Relaxed point defects in Pt5Ge2 (C2/c)

Each is one defect in a periodic cell, named by the atoms that it adds and removes. Nearby atoms may have rearranged, and its site needn't be the most stable one. Unless it was free, the lattice is the bulk crystal's, which may come from another functional.

One Pt vacancy (Ge16Pt39), relaxed in r2SCAN:
55
Lattice="0.79 5.6149 -7.442 0.79 -5.6149 -7.442 -9.2869 0 -14.8322" pbc="T T T"
Pt -6.731 1.317 -25.429
Ge -6.485 -2.242 -24.063
Pt -8.241 -0.505 -24.131
Pt -4.536 1.401 -21.971
Pt -7.111 4.271 -21.758
Pt -7.108 -1.308 -21.726
Ge -5.063 -0.565 -20.57
Pt -8.637 0.542 -20.491
Ge -6.868 2.203 -20.475
Ge -6.907 -3.388 -20.351
Pt -4.87 1.511 -19.158
Pt -7.539 -1.431 -18.942
Pt -7.526 4.164 -18.949
Pt -4.829 -1.387 -18.261
Pt -4.824 4.241 -18.259
Pt -7.511 1.316 -18.054
Pt -2.078 -1.516 -18.001
Ge -5.482 -5.041 -16.853
Ge -5.476 0.55 -16.859
Pt -9.071 -0.548 -16.766
Pt -3.664 -3.347 -16.71
Pt -3.675 2.282 -16.729
Ge -7.297 -2.309 -16.609
Ge -1.883 0.549 -16.599
Pt -5.264 -1.526 -15.443
Pt -5.247 4.133 -15.443
Pt -2.514 -1.385 -15.185
Pt -7.927 1.403 -15.241
Pt 0.233 -1.463 -14.642
Pt -5.224 1.377 -14.544
Pt -2.487 -4.106 -14.26
Pt -2.471 1.498 -14.296
Ge -0.398 2.24 -13.189
Ge -5.86 -0.564 -13.134
Pt 1.38 0.504 -13.076
Pt -4.066 -2.284 -13.002
Pt -4.059 3.321 -13.003
Ge -2.272 -0.561 -12.872
Ge -2.283 5.055 -12.874
Pt -0.2 -1.326 -11.788
Pt -5.652 1.502 -11.722
Pt -2.91 -4.237 -11.464
Pt -2.897 1.37 -11.46
Pt -0.165 -4.191 -10.895
Pt -0.161 1.375 -10.862
Pt -2.858 -1.515 -10.564
Ge -0.767 -2.25 -9.478
Ge -0.783 3.336 -9.499
Ge -2.666 0.544 -9.14
Pt -0.593 -4.33 -8.066
Pt -0.569 1.266 -8.086
Pt -3.287 -1.39 -7.744
Pt -0.535 -1.427 -7.164
Ge -1.17 2.239 -5.775
Pt -0.996 -1.308 -4.362

One Ge vacancy (Ge15Pt40), relaxed in r2SCAN:
55
Lattice="0.79 5.6149 -7.442 0.79 -5.6149 -7.442 -9.2869 0 -14.8322" pbc="T T T"
Pt -7.772 0.569 -27.805
Pt -6.735 1.295 -25.375
Ge -6.528 -2.301 -23.961
Pt -7.143 1.401 -22.588
Pt -4.42 1.353 -21.984
Pt -7.122 -1.359 -21.682
Pt -7.088 4.281 -21.688
Ge -5.104 -0.598 -20.557
Pt -8.687 0.489 -20.397
Ge -6.925 2.237 -20.269
Pt -6.083 -3.55 -20.087
Pt -4.845 1.493 -19.197
Pt -7.552 -1.535 -18.897
Pt -7.511 4.166 -18.835
Pt -4.811 4.247 -18.254
Pt -4.898 -1.563 -18.244
Pt -2.112 -1.541 -17.997
Pt -7.502 1.265 -17.951
Ge -5.434 -5.042 -16.926
Ge -5.394 0.487 -16.931
Pt -3.68 -3.37 -16.702
Pt -9.088 -0.513 -16.686
Pt -3.622 2.264 -16.729
Ge -7.294 -2.261 -16.561
Ge -1.847 0.546 -16.592
Pt -5.24 4.117 -15.454
Pt -5.238 -1.505 -15.406
Pt -2.481 -1.379 -15.165
Pt -7.892 1.391 -15.088
Pt -5.175 1.37 -14.64
Pt 0.244 -1.386 -14.531
Pt -2.482 -4.102 -14.257
Pt -2.436 1.536 -14.236
Ge -0.312 2.23 -13.145
Pt -4.112 -2.223 -13.007
Ge -5.956 -0.334 -13.013
Pt -4.154 3.257 -12.967
Ge -2.272 -0.538 -12.859
Ge -2.315 5.01 -12.844
Pt -0.173 -1.267 -11.742
Pt -2.898 -4.22 -11.48
Pt -2.954 1.374 -11.431
Pt -0.173 -4.194 -10.856
Pt -0.193 1.432 -10.831
Pt -2.866 -1.492 -10.571
Ge -0.801 -2.257 -9.448
Ge -0.811 3.375 -9.401
Pt 0.983 -0.535 -9.275
Ge -2.665 0.542 -9.122
Pt -0.582 -4.305 -8.008
Pt -0.61 1.3 -7.996
Pt -3.296 -1.384 -7.709
Pt -0.572 -1.435 -7.116
Ge -1.194 2.261 -5.709
Pt -1.005 -1.311 -4.283
